Relaxed structures from a DFT study of CH3CH2CH3 adsorbed on Co(0001)

They can include metastable forms and reference structures, such as a clean host or a free molecule. Learned potentials proposed many of the starting structures, and made any amorphous part.

A slab (C3Co64H8, net moment 103.9 μB), relaxed in rev-vdW-DF2 with the first 32 atoms held:
75
Lattice="9.913 0 0 -4.9565 8.5849 0 0 0 25" pbc="T T F"
Co 0 1.431 6
Co 2.478 1.431 6
Co 4.957 1.431 6
Co 7.435 1.431 6
Co -1.239 3.577 6
Co 1.239 3.577 6
Co 3.717 3.577 6
Co 6.196 3.577 6
Co -2.478 5.723 6
Co 0 5.723 6
Co 2.478 5.723 6
Co 4.957 5.723 6
Co -3.717 7.87 6
Co -1.239 7.87 6
Co 1.239 7.87 6
Co 3.717 7.87 6
Co 1.239 0.715 8.001
Co 3.717 0.715 8.001
Co 6.196 0.715 8.001
Co 8.674 0.715 8.001
Co 0 2.862 8.001
Co 2.478 2.862 8.001
Co 4.957 2.862 8.001
Co 7.435 2.862 8.001
Co -1.239 5.008 8.001
Co 1.239 5.008 8.001
Co 3.717 5.008 8.001
Co 6.196 5.008 8.001
Co -2.478 7.154 8.001
Co 0 7.154 8.001
Co 2.478 7.154 8.001
Co 4.957 7.154 8.001
Co 0.011 1.424 10.041
Co 2.489 1.425 10.042
Co 4.966 1.424 10.041
Co 7.445 1.425 10.039
Co -1.228 3.571 10.04
Co 1.25 3.571 10.041
Co 3.728 3.57 10.04
Co 6.206 3.571 10.04
Co -2.467 5.717 10.04
Co 0.01 5.717 10.04
Co 2.489 5.72 10.044
Co 4.968 5.717 10.039
Co -3.707 7.864 10.041
Co -1.228 7.864 10.041
Co 1.252 7.862 10.044
Co 3.726 7.862 10.046
Co 1.248 0.712 11.983
Co 3.725 0.711 11.985
Co 6.199 0.716 11.977
Co 8.684 0.718 11.98
Co 0.009 2.859 11.983
Co 2.486 2.857 11.984
Co 4.964 2.857 11.984
Co 7.442 2.859 11.982
Co -1.231 5.003 11.984
Co 1.244 4.999 11.98
Co 3.728 4.997 11.976
Co 6.205 5.002 11.981
Co -2.469 7.15 11.983
Co 0.003 7.149 11.98
Co 2.483 7.148 11.999
Co 4.971 7.149 11.979
H 2.46 7.134 14.216
H 8.608 0.705 14.799
H 4.922 7.023 14.792
H 6.896 0.749 15.283
H 4.069 5.537 15.273
C 2.818 7.332 15.258
C 7.859 0.252 15.474
C 4.147 6.618 15.468
H 2.039 6.893 15.904
H 8.166 0.486 16.506
H 4.51 6.753 16.499

A slab (C3Co64H8, net moment 103.9 μB), relaxed in rev-vdW-DF2 with the first 32 atoms held:
75
Lattice="9.913 0 0 -4.9565 8.5849 0 0 0 25" pbc="T T F"
Co 0 1.431 6
Co 2.478 1.431 6
Co 4.957 1.431 6
Co 7.435 1.431 6
Co -1.239 3.577 6
Co 1.239 3.577 6
Co 3.717 3.577 6
Co 6.196 3.577 6
Co -2.478 5.723 6
Co 0 5.723 6
Co 2.478 5.723 6
Co 4.957 5.723 6
Co -3.717 7.87 6
Co -1.239 7.87 6
Co 1.239 7.87 6
Co 3.717 7.87 6
Co 1.239 0.715 8.001
Co 3.717 0.715 8.001
Co 6.196 0.715 8.001
Co 8.674 0.715 8.001
Co 0 2.862 8.001
Co 2.478 2.862 8.001
Co 4.957 2.862 8.001
Co 7.435 2.862 8.001
Co -1.239 5.008 8.001
Co 1.239 5.008 8.001
Co 3.717 5.008 8.001
Co 6.196 5.008 8.001
Co -2.478 7.154 8.001
Co 0 7.154 8.001
Co 2.478 7.154 8.001
Co 4.957 7.154 8.001
Co 0.011 1.424 10.041
Co 2.488 1.425 10.042
Co 4.966 1.424 10.041
Co 7.445 1.425 10.039
Co -1.229 3.571 10.04
Co 1.25 3.571 10.041
Co 3.727 3.57 10.04
Co 6.206 3.571 10.04
Co -2.468 5.717 10.04
Co 0.01 5.717 10.04
Co 2.488 5.719 10.044
Co 4.967 5.717 10.039
Co -3.707 7.864 10.041
Co -1.229 7.864 10.041
Co 1.251 7.862 10.044
Co 3.725 7.862 10.046
Co 1.247 0.712 11.983
Co 3.724 0.711 11.985
Co 6.199 0.717 11.976
Co 8.684 0.718 11.978
Co 0.008 2.858 11.983
Co 2.485 2.857 11.984
Co 4.963 2.857 11.984
Co 7.442 2.859 11.982
Co -1.232 5.003 11.984
Co 1.243 4.999 11.979
Co 3.727 4.997 11.976
Co 6.204 5.002 11.982
Co -2.47 7.15 11.983
Co 0.001 7.149 11.979
Co 2.482 7.148 11.999
Co 4.971 7.149 11.98
H 2.434 7.117 14.194
H 8.447 0.745 14.829
H 4.885 7.136 14.821
C 2.759 7.323 15.246
H 6.723 0.687 15.266
H 4.105 5.601 15.273
C 7.708 0.243 15.479
C 4.12 6.682 15.477
H 1.991 6.833 15.869
H 7.972 0.482 16.521
H 4.453 6.828 16.517

A slab (C3Co64H8, net moment 103.9 μB), relaxed in rev-vdW-DF2 with the first 32 atoms held:
75
Lattice="9.913 0 0 -4.9565 8.5849 0 0 0 25" pbc="T T F"
Co 0 1.431 6
Co 2.478 1.431 6
Co 4.957 1.431 6
Co 7.435 1.431 6
Co -1.239 3.577 6
Co 1.239 3.577 6
Co 3.717 3.577 6
Co 6.196 3.577 6
Co -2.478 5.723 6
Co 0 5.723 6
Co 2.478 5.723 6
Co 4.957 5.723 6
Co -3.717 7.87 6
Co -1.239 7.87 6
Co 1.239 7.87 6
Co 3.717 7.87 6
Co 1.239 0.715 8.001
Co 3.717 0.715 8.001
Co 6.196 0.715 8.001
Co 8.674 0.715 8.001
Co 0 2.862 8.001
Co 2.478 2.862 8.001
Co 4.957 2.862 8.001
Co 7.435 2.862 8.001
Co -1.239 5.008 8.001
Co 1.239 5.008 8.001
Co 3.717 5.008 8.001
Co 6.196 5.008 8.001
Co -2.478 7.154 8.001
Co 0 7.154 8.001
Co 2.478 7.154 8.001
Co 4.957 7.154 8.001
Co 0.011 1.425 10.04
Co 2.49 1.425 10.041
Co 4.967 1.424 10.04
Co 7.445 1.425 10.04
Co -1.228 3.571 10.04
Co 1.25 3.571 10.04
Co 3.728 3.574 10.044
Co 6.207 3.571 10.039
Co -2.467 5.718 10.041
Co 0.011 5.718 10.041
Co 2.491 5.716 10.044
Co 4.966 5.716 10.046
Co -3.706 7.863 10.041
Co -1.228 7.864 10.042
Co 1.249 7.863 10.041
Co 3.728 7.864 10.039
Co 1.248 0.713 11.983
Co 3.725 0.711 11.984
Co 6.204 0.711 11.984
Co 8.681 0.713 11.981
Co 0.008 2.858 11.984
Co 2.484 2.854 11.98
Co 4.967 2.852 11.976
Co 7.444 2.856 11.981
Co -1.229 5.004 11.983
Co 1.242 5.003 11.981
Co 3.723 5.002 11.998
Co 6.211 5.003 11.98
Co -2.468 7.151 11.983
Co 0.008 7.15 11.985
Co 2.482 7.155 11.977
Co 4.967 7.157 11.98
H 3.738 5.01 14.244
H 6.216 4.945 14.756
H 4.914 7.192 14.761
H 5.399 3.455 15.287
C 4.12 5.23 15.273
H 3.215 7.222 15.289
C 5.465 4.541 15.46
C 4.189 6.74 15.463
H 3.366 4.792 15.948
H 5.853 4.702 16.478
H 4.519 6.995 16.482

A slab (C3Co64H8, net moment 103.9 μB), relaxed in rev-vdW-DF2 with the first 32 atoms held:
75
Lattice="9.913 0 0 -4.9565 8.5849 0 0 0 25" pbc="T T F"
Co 0 1.431 6
Co 2.478 1.431 6
Co 4.957 1.431 6
Co 7.435 1.431 6
Co -1.239 3.577 6
Co 1.239 3.577 6
Co 3.717 3.577 6
Co 6.196 3.577 6
Co -2.478 5.723 6
Co 0 5.723 6
Co 2.478 5.723 6
Co 4.957 5.723 6
Co -3.717 7.87 6
Co -1.239 7.87 6
Co 1.239 7.87 6
Co 3.717 7.87 6
Co 1.239 0.715 8.001
Co 3.717 0.715 8.001
Co 6.196 0.715 8.001
Co 8.674 0.715 8.001
Co 0 2.862 8.001
Co 2.478 2.862 8.001
Co 4.957 2.862 8.001
Co 7.435 2.862 8.001
Co -1.239 5.008 8.001
Co 1.239 5.008 8.001
Co 3.717 5.008 8.001
Co 6.196 5.008 8.001
Co -2.478 7.154 8.001
Co 0 7.154 8.001
Co 2.478 7.154 8.001
Co 4.957 7.154 8.001
Co 0.01 1.425 10.04
Co 2.489 1.427 10.044
Co 4.967 1.425 10.041
Co 7.445 1.425 10.041
Co -1.229 3.572 10.041
Co 1.251 3.57 10.044
Co 3.726 3.569 10.044
Co 6.206 3.571 10.04
Co -2.467 5.717 10.042
Co 0.01 5.717 10.041
Co 2.488 5.718 10.04
Co 4.967 5.717 10.04
Co -3.707 7.863 10.039
Co -1.229 7.863 10.04
Co 1.249 7.863 10.041
Co 3.728 7.864 10.041
Co 1.242 0.706 11.977
Co 3.728 0.705 11.979
Co 6.205 0.71 11.984
Co 8.68 0.711 11.984
Co 0.002 2.857 11.979
Co 2.482 2.859 11.999
Co 4.971 2.858 11.979
Co 7.443 2.857 11.983
Co -1.232 5.003 11.985
Co 1.244 5.009 11.98
Co 3.727 5.01 11.977
Co 6.204 5.005 11.982
Co -2.471 7.148 11.982
Co 0.008 7.149 11.983
Co 4.964 7.15 11.983
Co 2.486 7.151 11.984
H 2.433 2.893 14.199
H 3.51 0.693 14.843
H 4.882 2.902 14.834
H 1.785 0.735 15.279
C 2.756 2.694 15.253
H 4.085 4.43 15.277
C 2.765 1.19 15.491
C 4.111 3.35 15.486
H 1.982 3.177 15.872
H 3.031 0.957 16.534
H 4.442 3.211 16.528

A slab (C3Co64H8, net moment 103.9 μB), relaxed in rev-vdW-DF2 with the first 32 atoms held:
75
Lattice="9.913 0 0 -4.9565 8.5849 0 0 0 25" pbc="T T F"
Co 0 1.431 6
Co 2.478 1.431 6
Co 4.957 1.431 6
Co 7.435 1.431 6
Co -1.239 3.577 6
Co 1.239 3.577 6
Co 3.717 3.577 6
Co 6.196 3.577 6
Co -2.478 5.723 6
Co 0 5.723 6
Co 2.478 5.723 6
Co 4.957 5.723 6
Co -3.717 7.87 6
Co -1.239 7.87 6
Co 1.239 7.87 6
Co 3.717 7.87 6
Co 1.239 0.715 8.001
Co 3.717 0.715 8.001
Co 6.196 0.715 8.001
Co 8.674 0.715 8.001
Co 0 2.862 8.001
Co 2.478 2.862 8.001
Co 4.957 2.862 8.001
Co 7.435 2.862 8.001
Co -1.239 5.008 8.001
Co 1.239 5.008 8.001
Co 3.717 5.008 8.001
Co 6.196 5.008 8.001
Co -2.478 7.154 8.001
Co 0 7.154 8.001
Co 2.478 7.154 8.001
Co 4.957 7.154 8.001
Co 0.013 1.423 10.044
Co 2.487 1.423 10.044
Co 4.968 1.425 10.04
Co 7.445 1.425 10.041
Co -1.229 3.57 10.041
Co 1.25 3.571 10.04
Co 3.728 3.57 10.041
Co 6.206 3.571 10.042
Co -2.468 5.717 10.041
Co 0.011 5.717 10.04
Co 2.489 5.717 10.04
Co 4.967 5.717 10.04
Co -3.707 7.865 10.046
Co -1.228 7.863 10.039
Co 1.25 7.864 10.04
Co 3.728 7.863 10.039
Co 1.246 0.714 11.999
Co 3.732 0.712 11.976
Co 6.203 0.711 11.984
Co 8.675 0.711 11.977
Co 0.005 2.861 11.98
Co 2.488 2.861 11.98
Co 4.964 2.857 11.984
Co 7.442 2.857 11.985
Co -1.231 5.001 11.983
Co 1.247 5.003 11.984
Co 3.724 5.002 11.983
Co 6.203 5.001 11.983
Co -2.466 7.143 11.98
Co 0.01 7.149 11.981
Co 2.484 7.149 11.981
Co 4.959 7.143 11.979
H 1.249 0.72 14.222
H -2.449 7.179 14.77
H 4.868 7.233 14.795
H 3.421 0.04 15.261
H 8.982 0.133 15.296
C 1.249 0.301 15.26
C -2.451 8.047 15.454
C 4.919 8.101 15.477
H 1.275 1.189 15.915
H -2.395 7.652 16.481
H 4.863 7.712 16.506
